Relaxed structures: Fm-3m Pt(111) on P42/mnm MoO2(101)

4 cells of Pt(111) on 1 of MoO2(101), with [1-21] along [010]; the film is strained by +1.9% and +0.8% in the plane and −1.6% along its normal. The learned potential PET-MAD placed the film on the substrate, for up to three pairs of terminations. DFT then relaxed up to 6 Å on each side of the interface, with the rest of the substrate held and the rest of the film rigid, and the same atoms of each slab alone.

The interface (Mo10O20Pt24), relaxed in r2SCAN+rVV10:
54
Lattice="4.912 0 0 0 5.6079 0 0 0 38.4" pbc="T T F"
O 1.121 1.42 7.309
O 1.338 4.228 7.311
Mo 2.301 2.648 8.048
Mo 0.161 5.453 8.048
O 3.556 1.129 8.508
O 3.813 3.932 8.507
O 1.081 0.258 9.661
O 1.376 3.062 9.658
Mo 2.52 1.494 10.221
Mo 4.85 4.297 10.218
O 3.924 2.633 10.979
O 3.447 5.438 10.98
O 1.475 1.468 12.008
O 0.985 4.268 12.009
Mo 0 2.611 12.753
Mo 2.456 5.415 12.753
O 3.85 1.031 13.309
O 3.519 3.835 13.31
O 1.411 0.239 14.396
O 1.046 3.043 14.397
Mo 4.87 1.469 14.959
Mo 2.499 4.275 14.961
O 3.374 2.554 15.658
O 3.993 5.359 15.662
O 0.947 1.44 16.761
O 1.511 4.247 16.766
Mo 2.414 2.496 17.58
Mo 0.051 5.302 17.596
O 3.483 1.002 17.863
O 3.892 3.803 17.861
Pt 1.238 1.968 19.846
Pt 1.237 4.78 19.855
Pt 3.783 0.55 19.97
Pt 3.609 3.332 19.965
Pt 0.431 0.605 22.2
Pt 2.882 2.033 22.208
Pt 0.426 3.411 22.181
Pt 2.873 4.835 22.209
Pt 2.054 0.628 24.413
Pt 4.51 2.016 24.43
Pt 2.044 3.431 24.429
Pt 4.511 4.818 24.451
Pt 3.676 0.61 26.638
Pt 1.22 2.012 26.638
Pt 3.676 3.414 26.638
Pt 1.22 4.816 26.638
Pt 0.397 0.611 28.848
Pt 2.853 2.013 28.848
Pt 0.397 3.415 28.848
Pt 2.853 4.817 28.848
Pt 2.03 0.614 31.098
Pt 4.486 2.016 31.098
Pt 2.03 3.418 31.098
Pt 4.486 4.82 31.098

The strained slab of Fm-3m Pt(111) alone (Pt24), relaxed in r2SCAN+rVV10:
24
Lattice="4.912 0 0 0 5.6079 0 0 0 25.6" pbc="T T F"
Pt 3.741 0.633 7.265
Pt 1.284 2.036 7.265
Pt 3.74 3.437 7.265
Pt 1.284 4.84 7.264
Pt 0.443 0.629 9.511
Pt 2.899 2.031 9.511
Pt 0.443 3.433 9.511
Pt 2.899 4.835 9.511
Pt 2.063 0.626 11.711
Pt 4.519 2.028 11.711
Pt 2.063 3.43 11.711
Pt 4.519 4.832 11.711
Pt 3.693 0.625 13.904
Pt 1.237 2.027 13.904
Pt 3.693 3.429 13.904
Pt 1.237 4.831 13.904
Pt 0.414 0.626 16.114
Pt 2.87 2.028 16.114
Pt 0.414 3.43 16.114
Pt 2.87 4.832 16.114
Pt 2.047 0.629 18.364
Pt 4.503 2.031 18.364
Pt 2.047 3.433 18.364
Pt 4.503 4.835 18.364
